Relaxed crystal structures

Ti5O (C2/m), relaxed in r2SCAN:
{"group": "C2/m", "cell": {"a": 5.109, "b": 14.745, "c": 4.73, "beta": 89.54}, "sites": [["Ti", "4i", 0.3387, 0, 0.2602], ["Ti", "8j", 0.3273, 0.2004, 0.2623], ["Ti", "8j", 0.3369, 0.4009, 0.2615], ["O", "4g", 0, 0.2003, 0]]}
